Relaxed point defects in MoPt3Si4 (Pnma)

Each is one defect in a periodic cell, named by the atoms that it adds and removes. Nearby atoms may have rearranged, and its site needn't be the most stable one. Unless it was free, the lattice is the bulk crystal's, which may come from another functional.

Mg in place of one Pt atom (MgMo16Pt47Si64), relaxed in r2SCAN:
128
Lattice="5.5312 -6.9983 0 0 13.9967 0 0 0 24.4418" pbc="T T T"
Si 3.754 -2.611 0.489
Si 3.706 0.882 0.482
Si 3.752 4.366 0.49
Si 3.746 7.876 0.457
Pt 5.519 -4.383 1.213
Pt 0.023 6.14 1.181
Pt 5.517 6.131 1.214
Pt 0.023 9.603 1.181
Pt 2.773 6.134 1.811
Pt 2.775 9.62 1.81
Pt 2.775 -0.898 1.882
Pt 2.774 2.66 1.889
Si 0.88 0.875 2.718
Si 0.883 4.379 2.687
Si 0.875 7.873 2.691
Si 0.883 11.368 2.686
Si 4.518 -4.378 3.582
Si 4.535 -0.871 3.57
Si 4.536 2.625 3.571
Si 4.518 6.132 3.583
Pt 2.772 -2.641 4.168
Pt 2.776 0.877 4.169
Pt 2.772 4.396 4.171
Pt 2.769 7.875 4.154
Mo 0.015 4.375 5.139
Mo 0.018 7.875 5.146
Mo 0.016 11.375 5.14
Mo 0.016 0.876 5.154
Si 1.833 -0.877 5.529
Si 1.832 2.63 5.53
Si 1.824 6.131 5.539
Si 1.825 9.62 5.538
Si 4.603 -4.372 6.716
Si 4.599 -0.874 6.713
Si 4.599 2.627 6.713
Si 4.603 6.125 6.716
Mo 2.792 -2.625 7.094
Mo 2.79 0.876 7.094
Mo 2.792 4.378 7.095
Mo 2.792 7.875 7.094
Pt 0.018 0.877 8.087
Pt 0.017 4.377 8.081
Pt 0.015 7.875 8.082
Pt 0.017 11.373 8.081
Si 1.776 -0.875 8.667
Si 1.776 2.628 8.667
Si 1.775 6.126 8.667
Si 1.775 9.623 8.667
Si 3.654 -2.624 9.544
Si 3.653 0.876 9.544
Si 3.654 4.377 9.545
Si 3.654 7.875 9.544
Pt 0.028 2.629 10.409
Pt 0.028 6.125 10.409
Pt 0.028 9.624 10.409
Pt 0.028 13.12 10.409
Pt 2.794 -0.875 11.041
Pt 2.794 2.627 11.042
Pt 2.793 6.128 11.042
Pt 2.793 9.621 11.041
Si 0.996 0.876 11.745
Si 0.997 4.377 11.747
Si 0.997 7.875 11.746
Si 0.997 11.372 11.747
Si 4.549 -4.373 12.693
Si 4.547 -0.874 12.693
Si 4.547 2.626 12.693
Si 4.549 6.124 12.693
Pt 2.75 -2.629 13.401
Pt 2.751 0.876 13.398
Pt 2.75 4.381 13.401
Pt 2.75 7.874 13.406
Pt 5.515 -6.123 14.029
Pt 5.516 -2.623 14.03
Pt 5.516 0.876 14.027
Pt 5.516 4.374 14.03
Si 1.887 -0.876 14.893
Si 1.887 2.628 14.893
Si 1.894 6.125 14.902
Si 1.894 9.623 14.902
Si 3.77 -2.622 15.777
Si 3.77 0.876 15.768
Si 3.77 4.373 15.777
Si 3.767 7.874 15.78
Pt 5.521 -4.373 16.352
Pt 5.527 -0.871 16.352
Pt 5.527 2.622 16.352
Pt 5.521 6.124 16.352
Mo 2.747 -0.871 17.339
Mo 2.747 2.621 17.34
Mo 2.751 6.121 17.357
Mo 2.751 9.626 17.357
Si 0.935 0.875 17.723
Si 0.941 4.373 17.718
Si 0.941 7.874 17.725
Si 0.941 11.375 17.719
Si 3.683 -2.611 18.934
Si 3.744 0.875 18.878
Si 3.683 4.361 18.934
Si 3.675 7.873 18.935
Mo 5.491 -4.363 19.277
Mo 5.523 -0.889 19.293
Mo 5.523 2.64 19.293
Mo 5.491 6.113 19.278
Pt 2.752 -0.804 20.285
Pt 2.752 2.554 20.286
Pt 2.754 6.11 20.316
Pt 2.754 9.637 20.316
Si 0.876 0.875 20.824
Si 1.022 4.335 20.872
Si 1.009 7.873 20.875
Si 1.022 11.412 20.871
Si 4.73 -0.954 21.711
Si 4.729 2.704 21.711
Si 4.643 -4.363 21.765
Si 4.643 6.113 21.765
Mg 2.884 0.873 22.418
Pt 2.745 -2.491 22.637
Pt 2.744 4.24 22.639
Pt 2.746 7.874 22.656
Pt 0.044 0.874 23.21
Pt 5.454 0.874 23.188
Pt 5.507 -2.642 23.28
Pt 5.505 4.391 23.281
Si 1.777 6.079 23.945
Si 1.777 9.669 23.945
Si 1.745 -0.831 24.056
Si 1.752 2.574 24.059

Mg in place of one Si atom (MgMo16Pt48Si63), relaxed in r2SCAN:
128
Lattice="5.5312 -6.9983 0 0 13.9967 0 0 0 24.4418" pbc="T T T"
Si 3.752 -2.625 0.474
Si 3.751 0.875 0.474
Si 3.752 4.375 0.474
Si 3.752 7.873 0.474
Pt 0.017 2.622 1.182
Pt 0.017 6.124 1.178
Pt 0.017 9.622 1.178
Pt 0.017 13.124 1.182
Pt 2.782 -0.876 1.811
Pt 2.782 2.626 1.811
Pt 2.783 6.124 1.812
Pt 2.783 9.623 1.812
Si 0.875 0.875 2.685
Si 0.876 4.374 2.678
Si 0.882 7.873 2.677
Si 0.876 11.372 2.678
Si 4.529 -4.374 3.563
Si 4.528 -0.874 3.555
Si 4.528 2.623 3.555
Si 4.529 6.123 3.563
Pt 2.77 -2.625 4.139
Pt 2.768 0.875 4.142
Pt 2.77 4.374 4.139
Pt 2.776 7.873 4.143
Mo 0.017 0.875 5.141
Mo 0.013 4.381 5.125
Mo 0.017 7.873 5.121
Mo 0.013 11.365 5.125
Si 1.823 -0.876 5.516
Si 1.823 2.625 5.516
Si 1.827 6.127 5.519
Si 1.827 9.619 5.519
Si 4.609 -4.372 6.714
Si 4.567 -0.852 6.678
Si 4.567 2.602 6.678
Si 4.609 6.121 6.714
Mo 2.783 -2.63 7.075
Mo 2.756 0.875 7.09
Mo 2.783 4.379 7.075
Mo 2.788 7.873 7.083
Pt 0.021 4.427 8.016
Pt 0.021 11.319 8.016
Pt 0.004 0.875 8.1
Pt 5.522 0.875 8.072
Si 1.754 -0.888 8.689
Si 1.754 2.638 8.689
Si 1.777 6.141 8.66
Si 1.777 9.605 8.66
Si 3.646 -2.633 9.499
Si 3.646 4.382 9.499
Si 3.632 0.875 9.575
Si 3.677 7.873 9.565
Pt 5.487 -4.172 10.34
Pt 5.487 5.922 10.34
Pt 0.044 6.116 10.417
Pt 0.044 9.63 10.417
Pt 2.822 -0.943 11.023
Pt 2.822 2.693 11.023
Pt 2.785 6.134 11.049
Pt 2.785 9.612 11.049
Mg 0.982 0.875 11.6
Si 1.015 7.873 11.746
Si 1.018 4.371 11.775
Si 1.018 11.375 11.775
Si 4.588 -4.378 12.677
Si 4.542 -0.858 12.701
Si 4.542 2.607 12.701
Si 4.588 6.127 12.677
Pt 2.765 -2.63 13.424
Pt 2.765 4.38 13.424
Pt 2.767 7.873 13.428
Pt 2.8 0.875 13.463
Pt 5.524 -2.608 14.049
Pt 5.524 4.358 14.049
Pt 0.032 7.873 14.044
Pt 5.512 -6.124 14.064
Si 1.87 -0.858 14.893
Si 1.87 2.608 14.893
Si 1.894 6.125 14.915
Si 1.894 9.621 14.915
Si 3.759 -2.617 15.784
Si 3.772 0.875 15.785
Si 3.759 4.366 15.784
Si 3.777 7.873 15.79
Pt 5.52 -4.359 16.38
Pt 5.524 -0.871 16.381
Pt 5.524 2.62 16.381
Pt 5.52 6.109 16.38
Mo 2.748 -0.875 17.366
Mo 2.748 2.625 17.366
Mo 2.753 6.123 17.367
Mo 2.753 9.623 17.367
Si 0.929 0.875 17.73
Si 0.94 4.378 17.749
Si 0.94 7.873 17.748
Si 0.94 11.368 17.749
Si 3.697 -2.623 18.931
Si 3.694 0.875 18.927
Si 3.697 4.373 18.931
Si 3.698 7.873 18.933
Mo 5.507 -4.373 19.307
Mo 5.505 -0.873 19.311
Mo 5.505 2.623 19.311
Mo 5.507 6.122 19.307
Pt 2.749 -0.874 20.303
Pt 2.749 2.624 20.303
Pt 2.751 6.123 20.304
Pt 2.751 9.623 20.304
Si 0.991 0.875 20.881
Si 0.992 4.374 20.882
Si 0.992 7.873 20.884
Si 0.992 11.372 20.882
Si 4.645 -4.374 21.762
Si 4.644 -0.875 21.762
Si 4.644 2.625 21.762
Si 4.645 6.123 21.762
Pt 2.739 -2.623 22.63
Pt 2.738 0.875 22.631
Pt 2.739 4.373 22.63
Pt 2.738 7.873 22.631
Pt 5.504 -6.124 23.259
Pt 5.504 -2.625 23.26
Pt 5.503 0.875 23.259
Pt 5.504 4.375 23.26
Si 1.769 -0.874 23.968
Si 1.769 2.624 23.968
Si 1.771 6.123 23.967
Si 1.771 9.623 23.967

P in place of one Mo atom (Mo15PPt48Si64), relaxed in r2SCAN:
128
Lattice="5.5312 -6.9983 0 0 13.9967 0 0 0 24.4418" pbc="T T T"
Si 3.732 -2.614 0.457
Si 3.739 0.876 0.478
Si 3.732 4.367 0.457
Si 3.735 7.874 0.48
Pt 5.522 -0.878 1.177
Pt 5.522 2.629 1.177
Pt 0 2.658 1.152
Pt 0 13.089 1.152
Pt 2.763 -0.874 1.83
Pt 2.763 2.627 1.83
Pt 2.748 6.11 1.799
Pt 2.748 9.639 1.799
Si 0.954 0.876 2.544
Si 0.876 4.403 2.703
Si 0.802 7.874 2.676
Si 0.876 11.345 2.703
Si 4.503 -4.165 3.484
Si 4.503 5.917 3.484
Si 4.492 -0.852 3.595
Si 4.492 2.605 3.595
Pt 2.683 7.875 4.107
Pt 2.75 -2.598 4.187
Pt 2.708 0.877 4.166
Pt 2.75 4.35 4.187
P 5.102 -6.122 4.437
Mo 5.523 0.876 5.149
Mo 0.024 4.426 5.184
Mo 0.024 11.323 5.184
Si 1.725 -0.833 5.612
Si 1.724 2.585 5.613
Si 1.85 6.154 5.557
Si 1.85 9.595 5.557
Si 4.752 -4.42 6.675
Si 4.607 -0.862 6.731
Si 4.607 2.615 6.731
Si 4.753 6.173 6.675
Mo 2.827 -2.636 7.106
Mo 2.834 0.877 7.115
Mo 2.827 4.389 7.106
Mo 2.838 7.875 7.093
Pt 0.065 0.876 8.112
Pt 0.045 4.396 8.1
Pt 0.046 7.875 8.109
Pt 0.045 11.353 8.1
Si 1.801 -0.878 8.657
Si 1.801 2.631 8.658
Si 1.816 6.136 8.671
Si 1.816 9.613 8.671
Si 3.678 -2.632 9.549
Si 3.679 4.384 9.549
Si 3.694 7.875 9.542
Si 3.676 0.876 9.559
Pt 0.06 2.646 10.425
Pt 0.063 6.134 10.431
Pt 0.063 9.615 10.431
Pt 0.06 13.103 10.425
Pt 2.824 -0.881 11.051
Pt 2.824 2.633 11.051
Pt 2.826 6.131 11.056
Pt 2.826 9.617 11.056
Si 1.02 0.876 11.744
Si 1.027 4.384 11.763
Si 1.028 7.874 11.766
Si 1.027 11.365 11.763
Si 4.579 -4.367 12.704
Si 4.569 -0.873 12.705
Si 4.569 2.624 12.705
Si 4.579 6.119 12.704
Pt 2.775 -2.626 13.419
Pt 2.767 0.876 13.41
Pt 2.775 4.378 13.419
Pt 2.776 7.874 13.422
Pt 0.006 0.876 14.039
Pt 0.007 4.38 14.049
Pt 0.003 7.874 14.049
Pt 0.007 11.368 14.049
Si 1.899 -0.873 14.908
Si 1.899 2.624 14.908
Si 1.901 6.126 14.913
Si 1.901 9.622 14.914
Si 3.778 -2.623 15.79
Si 3.776 0.876 15.788
Si 3.778 4.374 15.79
Si 3.781 7.874 15.789
Pt 5.53 -0.873 16.372
Pt 0 2.627 16.369
Pt 5.53 2.625 16.372
Pt 0 13.121 16.369
Mo 2.754 -0.874 17.361
Mo 2.754 2.624 17.361
Mo 2.756 6.124 17.364
Mo 2.756 9.624 17.364
Si 0.939 0.875 17.74
Si 0.941 4.375 17.743
Si 0.942 7.874 17.743
Si 0.941 11.373 17.743
Si 3.694 -2.622 18.932
Si 3.697 0.875 18.926
Si 3.694 4.373 18.932
Si 3.693 7.874 18.934
Mo 5.503 -4.374 19.304
Mo 5.504 -0.874 19.303
Mo 5.504 2.624 19.303
Mo 5.503 6.125 19.304
Pt 2.745 -0.871 20.298
Pt 2.745 2.622 20.298
Pt 2.747 6.123 20.301
Pt 2.747 9.625 20.301
Si 0.984 0.875 20.878
Si 0.983 4.374 20.877
Si 0.988 7.874 20.877
Si 0.983 11.374 20.876
Si 4.64 -4.376 21.757
Si 4.639 -0.87 21.751
Si 4.639 2.62 21.751
Si 4.64 6.126 21.757
Pt 2.728 -2.621 22.625
Pt 2.722 0.876 22.632
Pt 2.728 4.372 22.625
Pt 2.724 7.874 22.628
Pt 5.491 -2.614 23.243
Pt 5.491 4.365 23.243
Pt 5.487 -6.123 23.263
Pt 5.485 0.875 23.254
Si 1.762 -0.878 23.962
Si 1.762 2.629 23.962
Si 1.745 6.126 23.956
Si 1.745 9.622 23.956

P in place of one Pt atom (Mo16PPt47Si64), relaxed in r2SCAN:
128
Lattice="5.5312 -6.9983 0 0 13.9967 0 0 0 24.4418" pbc="T T T"
Si 3.757 -2.624 0.474
Si 3.758 0.876 0.473
Si 3.757 4.376 0.474
Si 3.757 7.874 0.471
Pt 0.027 2.627 1.178
Pt 0.025 6.126 1.179
Pt 0.025 9.623 1.179
Pt 0.027 13.122 1.178
Pt 2.792 -0.872 1.808
Pt 2.792 2.624 1.808
Pt 2.793 6.127 1.807
Pt 2.793 9.621 1.807
Si 0.898 0.876 2.671
Si 0.895 4.376 2.672
Si 0.893 7.874 2.676
Si 0.895 11.372 2.672
Si 4.551 -4.374 3.551
Si 4.548 -0.874 3.553
Si 4.548 2.626 3.553
Si 4.551 6.126 3.551
Pt 2.798 -2.627 4.122
Pt 2.797 0.876 4.13
Pt 2.798 4.378 4.122
Pt 2.796 7.874 4.129
Mo 0.045 0.876 5.123
Mo 0.042 4.374 5.118
Mo 0.038 7.874 5.127
Mo 0.042 11.374 5.118
Si 1.858 -0.875 5.5
Si 1.858 2.626 5.501
Si 1.849 6.129 5.497
Si 1.849 9.62 5.497
Si 4.629 -4.381 6.686
Si 4.622 -0.878 6.692
Si 4.622 2.63 6.692
Si 4.629 6.133 6.686
Mo 2.82 -2.641 7.04
Mo 2.82 4.393 7.04
Mo 2.814 0.876 7.071
Mo 2.812 7.874 7.068
Pt 0.052 4.366 8.049
Pt 0.052 11.382 8.049
Pt 0.05 0.876 8.059
Pt 0.03 7.874 8.065
Si 1.814 -0.89 8.636
Si 1.814 2.641 8.636
Si 1.794 6.129 8.636
Si 1.794 9.619 8.635
Si 3.692 -2.684 9.473
Si 3.663 0.876 9.549
Si 3.692 4.436 9.473
Si 3.684 7.874 9.541
Pt 0.056 2.565 10.421
Pt 0.045 6.131 10.384
Pt 0.045 9.618 10.384
Pt 0.056 13.184 10.421
Pt 2.817 -0.973 10.953
Pt 2.817 2.725 10.953
Pt 2.807 6.113 11.021
Pt 2.807 9.635 11.021
Si 1.338 0.876 11.742
Si 0.994 4.368 11.732
Si 0.962 7.874 11.739
Si 0.994 11.381 11.732
Si 4.55 -4.384 12.661
Si 4.532 -0.906 12.666
Si 4.532 2.658 12.666
Si 4.551 6.136 12.661
Pt 2.774 -2.613 13.395
Pt 2.774 4.365 13.396
Pt 2.647 7.874 13.411
P 2.225 0.876 13.849
Pt 5.348 -6.122 14.026
Pt 5.363 0.876 14.004
Pt 0.004 4.33 14.03
Pt 0.003 11.419 14.03
Si 1.871 6.117 14.896
Si 1.871 9.631 14.895
Si 1.862 -1.001 14.993
Si 1.862 2.752 14.993
Si 3.752 -2.642 15.783
Si 3.752 4.394 15.782
Si 3.714 7.874 15.805
Si 3.856 0.876 15.92
Pt 5.488 -4.363 16.41
Pt 5.515 -0.906 16.358
Pt 5.515 2.657 16.358
Pt 5.488 6.115 16.41
Mo 2.738 -0.894 17.385
Mo 2.738 2.646 17.386
Mo 2.723 6.124 17.369
Mo 2.723 9.625 17.369
Si 0.908 7.874 17.726
Si 0.92 0.876 17.752
Si 0.926 4.377 17.783
Si 0.926 11.372 17.783
Si 3.685 -2.627 18.948
Si 3.67 0.876 18.948
Si 3.685 4.379 18.948
Si 3.681 7.874 18.932
Mo 5.495 -4.375 19.329
Mo 5.491 -0.871 19.314
Mo 5.491 2.623 19.314
Mo 5.495 6.127 19.329
Pt 2.74 -0.875 20.316
Pt 2.74 2.626 20.317
Pt 2.738 6.128 20.309
Pt 2.738 9.621 20.309
Si 0.984 0.876 20.896
Si 0.985 4.38 20.892
Si 0.984 7.874 20.888
Si 0.985 11.369 20.892
Si 4.637 -4.375 21.771
Si 4.64 -0.872 21.768
Si 4.64 2.624 21.768
Si 4.637 6.127 21.771
Pt 2.741 -2.625 22.632
Pt 2.742 0.876 22.633
Pt 2.741 4.377 22.632
Pt 2.742 7.874 22.63
Pt 5.51 -6.122 23.267
Pt 5.508 -2.621 23.262
Pt 5.509 0.876 23.262
Pt 5.508 4.373 23.262
Si 1.777 -0.875 23.968
Si 1.777 2.627 23.968
Si 1.777 6.126 23.969
Si 1.777 9.622 23.969

P in place of one Si atom (Mo16PPt48Si63), relaxed in r2SCAN:
128
Lattice="5.5312 -6.9983 0 0 13.9967 0 0 0 24.4418" pbc="T T T"
Si 3.773 -2.623 0.475
Si 3.776 0.876 0.482
Si 3.773 4.375 0.475
Si 3.768 7.874 0.476
Pt 0.036 2.623 1.184
Pt 0.037 6.123 1.181
Pt 0.037 9.625 1.181
Pt 0.036 13.125 1.184
Pt 2.802 -0.876 1.819
Pt 2.802 2.628 1.819
Pt 2.801 6.124 1.814
Pt 2.801 9.625 1.814
Si 0.894 0.876 2.686
Si 0.894 4.374 2.684
Si 0.893 7.874 2.684
Si 0.894 11.374 2.684
Si 4.545 -4.373 3.563
Si 4.545 -0.874 3.564
Si 4.545 2.626 3.564
Si 4.545 6.125 3.563
Pt 2.787 -2.624 4.146
Pt 2.787 0.876 4.146
Pt 2.787 4.376 4.146
Pt 2.786 7.875 4.144
Mo 0.03 0.876 5.138
Mo 0.029 4.375 5.138
Mo 0.03 7.875 5.139
Mo 0.029 11.374 5.138
Si 1.841 -0.874 5.516
Si 1.841 2.626 5.516
Si 1.84 6.125 5.516
Si 1.84 9.624 5.516
Si 4.601 -4.373 6.703
Si 4.602 -0.873 6.705
Si 4.602 2.626 6.705
Si 4.601 6.126 6.703
Mo 2.789 -2.623 7.086
Mo 2.789 0.876 7.085
Mo 2.789 4.375 7.086
Mo 2.788 7.875 7.086
Pt 0.013 0.876 8.078
Pt 0.014 4.375 8.078
Pt 0.013 7.875 8.082
Pt 0.014 11.375 8.078
Si 1.769 -0.873 8.66
Si 1.769 2.626 8.66
Si 1.767 6.124 8.66
Si 1.767 9.625 8.66
Si 3.646 -2.624 9.538
Si 3.647 0.876 9.538
Si 3.646 4.376 9.538
Si 3.646 7.874 9.537
Pt 0.018 2.627 10.405
Pt 0.019 6.12 10.412
Pt 0.019 9.629 10.412
Pt 0.018 13.122 10.405
Pt 2.786 -0.873 11.039
Pt 2.786 2.625 11.039
Pt 2.781 6.126 11.038
Pt 2.781 9.623 11.038
Si 0.984 0.876 11.742
Si 0.987 4.37 11.749
Si 0.98 7.874 11.746
Si 0.987 11.379 11.749
Si 4.532 -4.373 12.689
Si 4.537 -0.884 12.699
Si 4.537 2.635 12.699
Si 4.532 6.124 12.689
Pt 2.733 -2.624 13.405
Pt 2.737 0.876 13.398
Pt 2.734 4.376 13.405
Pt 2.73 7.874 13.404
Pt 5.495 -6.122 14.022
Pt 5.497 -2.639 14.047
Pt 5.501 0.876 14.03
Pt 5.497 4.391 14.047
Si 1.869 -0.873 14.89
Si 1.87 2.624 14.89
Si 1.861 6.118 14.903
Si 1.86 9.63 14.903
Si 3.759 -2.631 15.792
Si 3.745 0.876 15.766
Si 3.759 4.383 15.792
Si 3.713 7.874 15.764
Pt 5.504 -4.42 16.365
Pt 5.493 -0.868 16.362
Pt 5.493 2.62 16.362
Pt 5.504 6.172 16.365
Mo 2.708 -0.841 17.36
Mo 2.708 2.592 17.36
Mo 2.719 6.12 17.356
Mo 2.719 9.628 17.356
Si 0.906 4.368 17.715
Si 0.917 7.874 17.735
Si 0.906 11.38 17.715
P 0.945 0.876 17.755
Si 3.7 -2.62 18.917
Si 3.732 0.876 18.948
Si 3.7 4.37 18.917
Si 3.659 7.874 18.942
Mo 5.526 -4.411 19.292
Mo 5.527 -0.883 19.308
Mo 5.527 2.634 19.307
Mo 5.527 6.162 19.292
Pt 2.768 -0.87 20.307
Pt 2.768 2.621 20.307
Pt 2.766 6.109 20.303
Pt 2.766 9.639 20.303
Si 1.015 0.876 20.909
Si 1.011 4.357 20.878
Si 1.017 7.874 20.884
Si 1.011 11.391 20.878
Si 4.659 -4.376 21.758
Si 4.668 -0.877 21.761
Si 4.668 2.628 21.761
Si 4.659 6.127 21.758
Pt 2.758 -2.618 22.633
Pt 2.764 0.876 22.644
Pt 2.758 4.369 22.633
Pt 2.759 7.874 22.628
Pt 5.524 -6.123 23.262
Pt 5.524 -2.629 23.257
Pt 5.527 0.875 23.259
Pt 5.524 4.38 23.257
Si 1.792 -0.874 23.976
Si 1.792 2.625 23.976
Si 1.79 6.123 23.967
Si 1.79 9.625 23.967

In in place of one Mo atom (InMo15Pt48Si64), relaxed in r2SCAN:
128
Lattice="5.5312 -6.9983 0 0 13.9967 0 0 0 24.4418" pbc="T T T"
Si 3.704 -2.606 0.442
Si 3.708 0.875 0.443
Si 3.704 4.355 0.442
Si 3.709 7.873 0.455
Pt 5.502 -4.316 1.118
Pt 5.502 6.066 1.118
Pt 5.486 -0.853 1.157
Pt 5.486 2.603 1.157
Pt 2.746 -0.846 1.818
Pt 2.746 2.596 1.818
Pt 2.696 6.099 1.769
Pt 2.696 9.647 1.769
Si 0.952 0.875 2.435
Si 0.851 4.414 2.673
Si 0.795 7.873 2.66
Si 0.851 11.332 2.673
Si 4.451 -4.138 3.404
Si 4.451 5.887 3.404
Si 4.475 -0.851 3.57
Si 4.475 2.601 3.57
Pt 2.698 7.873 4.056
Pt 2.729 -2.589 4.151
Pt 2.605 0.875 4.2
Pt 2.729 4.338 4.151
In 5.293 -6.124 4.894
Mo 5.503 0.875 5.135
Mo 0.01 4.408 5.169
Mo 0.01 11.338 5.169
Si 1.848 6.152 5.509
Si 1.848 9.594 5.509
Si 1.837 -0.919 5.633
Si 1.837 2.669 5.633
Si 4.634 -0.865 6.731
Si 4.634 2.615 6.731
Si 4.71 -4.316 6.832
Si 4.71 6.065 6.832
Mo 2.846 -2.654 7.129
Mo 2.864 0.875 7.139
Mo 2.846 4.404 7.129
Mo 2.878 7.873 7.065
Pt 0.095 0.875 8.119
Pt 0.075 4.437 8.138
Pt 0.078 7.873 8.102
Pt 0.075 11.309 8.138
Si 1.823 -0.882 8.686
Si 1.823 2.632 8.686
Si 1.845 6.161 8.69
Si 1.845 9.585 8.69
Si 3.695 -2.624 9.576
Si 3.703 0.875 9.571
Si 3.695 4.374 9.576
Si 3.724 7.873 9.553
Pt 0.075 2.643 10.436
Pt 0.075 6.153 10.447
Pt 0.075 9.593 10.447
Pt 0.075 13.103 10.436
Pt 2.834 -0.879 11.062
Pt 2.834 2.628 11.062
Pt 2.84 6.129 11.058
Pt 2.84 9.617 11.058
Si 1.026 0.875 11.76
Si 1.033 4.388 11.768
Si 1.039 7.873 11.791
Si 1.033 11.358 11.768
Si 4.588 -4.369 12.714
Si 4.579 -0.869 12.718
Si 4.579 2.619 12.718
Si 4.588 6.119 12.714
Pt 2.783 -2.631 13.418
Pt 2.779 0.875 13.413
Pt 2.783 4.38 13.418
Pt 2.791 7.873 13.422
Pt 0.017 0.875 14.047
Pt 0.015 4.379 14.052
Pt 0.015 7.873 14.063
Pt 0.015 11.367 14.052
Si 1.904 -0.876 14.908
Si 1.904 2.625 14.908
Si 1.905 6.125 14.914
Si 1.905 9.621 14.914
Si 3.781 -2.625 15.789
Si 3.778 0.875 15.789
Si 3.781 4.375 15.789
Si 3.784 7.873 15.79
Pt 5.529 -0.877 16.369
Pt 0 2.625 16.366
Pt 5.529 2.626 16.369
Pt 0 13.121 16.366
Mo 2.753 -0.875 17.356
Mo 2.753 2.625 17.356
Mo 2.754 6.123 17.359
Mo 2.754 9.624 17.359
Si 0.938 0.875 17.738
Si 0.939 4.373 17.74
Si 0.939 7.873 17.738
Si 0.939 11.374 17.74
Si 3.684 -2.625 18.927
Si 3.686 0.875 18.921
Si 3.684 4.375 18.927
Si 3.684 7.873 18.926
Mo 5.489 -4.375 19.296
Mo 5.49 -0.875 19.292
Mo 5.49 2.625 19.292
Mo 5.489 6.125 19.296
Pt 2.731 -0.873 20.287
Pt 2.731 2.623 20.287
Pt 2.733 6.126 20.292
Pt 2.733 9.621 20.292
Si 0.969 0.875 20.863
Si 0.968 4.375 20.862
Si 0.968 7.873 20.859
Si 0.968 11.372 20.862
Si 4.625 -4.374 21.749
Si 4.625 -0.87 21.728
Si 4.625 2.62 21.728
Si 4.625 6.124 21.749
Pt 2.705 -2.625 22.612
Pt 2.706 0.875 22.611
Pt 2.705 4.375 22.612
Pt 2.702 7.873 22.61
Pt 5.465 -2.6 23.225
Pt 5.466 0.875 23.227
Pt 5.465 4.349 23.225
Pt 5.466 -6.124 23.253
Si 1.737 -0.878 23.94
Si 1.737 2.627 23.94
Si 1.719 6.125 23.935
Si 1.719 9.621 23.935

In in place of one Pt atom (InMo16Pt47Si64), relaxed in r2SCAN:
128
Lattice="5.5312 -6.9983 0 0 13.9967 0 0 0 24.4418" pbc="T T T"
Si 3.765 0.876 0.438
Si 3.741 -2.611 0.455
Si 3.741 4.362 0.455
Si 3.743 7.874 0.473
Pt 0.021 6.119 1.148
Pt 0.021 9.63 1.148
Pt 0.008 2.656 1.162
Pt 0.008 13.093 1.162
Pt 2.785 -0.833 1.813
Pt 2.785 2.584 1.813
Pt 2.779 6.101 1.817
Pt 2.779 9.647 1.817
Si 0.742 0.876 2.614
Si 0.91 7.874 2.646
Si 0.93 4.347 2.665
Si 0.93 11.402 2.665
Si 4.667 -0.992 3.467
Si 4.667 2.743 3.467
Si 4.497 -4.343 3.571
Si 4.497 6.094 3.57
In 2.871 0.875 4.112
Pt 2.784 7.874 4.132
Pt 2.771 -2.541 4.167
Pt 2.771 4.292 4.167
Mo 0.059 0.876 5.119
Mo 0.013 4.388 5.145
Mo 0.006 7.874 5.094
Mo 0.013 11.36 5.145
Si 1.857 6.119 5.496
Si 1.857 9.629 5.496
Si 1.711 -0.965 5.72
Si 1.711 2.717 5.72
Si 4.599 -4.38 6.717
Si 4.614 -0.868 6.718
Si 4.614 2.62 6.718
Si 4.599 6.131 6.717
Mo 2.803 -2.643 7.129
Mo 2.795 0.876 7.096
Mo 2.803 4.394 7.13
Mo 2.798 7.874 7.088
Pt 0.023 0.876 8.084
Pt 0.017 4.372 8.089
Pt 0.018 7.874 8.078
Pt 0.017 11.376 8.089
Si 1.781 -0.885 8.695
Si 1.781 2.637 8.695
Si 1.775 6.134 8.68
Si 1.774 9.614 8.68
Si 3.654 7.874 9.545
Si 3.661 -2.63 9.565
Si 3.669 0.876 9.554
Si 3.661 4.382 9.565
Pt 0.025 2.626 10.418
Pt 0.027 6.123 10.415
Pt 0.026 9.625 10.415
Pt 0.025 13.122 10.418
Pt 2.791 -0.871 11.049
Pt 2.79 2.622 11.049
Pt 2.791 6.132 11.053
Pt 2.791 9.616 11.053
Si 0.99 0.876 11.761
Si 0.993 4.377 11.757
Si 0.991 7.874 11.758
Si 0.994 11.371 11.757
Si 4.545 -4.374 12.705
Si 4.545 -0.873 12.703
Si 4.545 2.625 12.703
Si 4.545 6.125 12.705
Pt 2.746 -2.623 13.407
Pt 2.748 0.876 13.408
Pt 2.746 4.376 13.407
Pt 2.747 7.875 13.413
Pt 5.512 -6.123 14.042
Pt 5.511 -2.623 14.04
Pt 5.513 0.876 14.039
Pt 5.511 4.374 14.04
Si 1.885 -0.873 14.906
Si 1.885 2.626 14.906
Si 1.885 6.124 14.907
Si 1.885 9.625 14.906
Si 3.763 -2.622 15.784
Si 3.762 0.876 15.783
Si 3.763 4.375 15.784
Si 3.762 7.874 15.784
Pt 5.519 -4.372 16.364
Pt 5.519 -0.873 16.363
Pt 5.519 2.625 16.363
Pt 5.519 6.124 16.364
Mo 2.744 -0.874 17.356
Mo 2.744 2.626 17.356
Mo 2.744 6.124 17.356
Mo 2.744 9.625 17.356
Si 0.932 0.876 17.732
Si 0.932 4.375 17.732
Si 0.933 7.874 17.733
Si 0.932 11.373 17.732
Si 3.699 -2.623 18.919
Si 3.698 0.876 18.921
Si 3.699 4.375 18.919
Si 3.7 7.874 18.92
Mo 5.509 -4.372 19.3
Mo 5.51 -0.874 19.299
Mo 5.51 2.626 19.299
Mo 5.509 6.124 19.3
Pt 2.753 -0.875 20.292
Pt 2.753 2.627 20.292
Pt 2.755 6.124 20.294
Pt 2.755 9.624 20.294
Si 0.996 0.876 20.869
Si 0.994 4.376 20.871
Si 1.002 7.874 20.867
Si 0.994 11.372 20.871
Si 4.651 -4.372 21.748
Si 4.653 -0.873 21.744
Si 4.653 2.625 21.744
Si 4.651 6.125 21.748
Pt 2.74 -2.617 22.616
Pt 2.74 0.876 22.615
Pt 2.74 4.368 22.616
Pt 2.744 7.874 22.622
Pt 5.505 -2.621 23.246
Pt 5.518 0.876 23.243
Pt 5.505 4.374 23.246
Pt 5.497 -6.122 23.256
Si 1.765 -0.868 23.952
Si 1.765 2.62 23.952
Si 1.785 6.119 23.95
Si 1.785 9.63 23.95
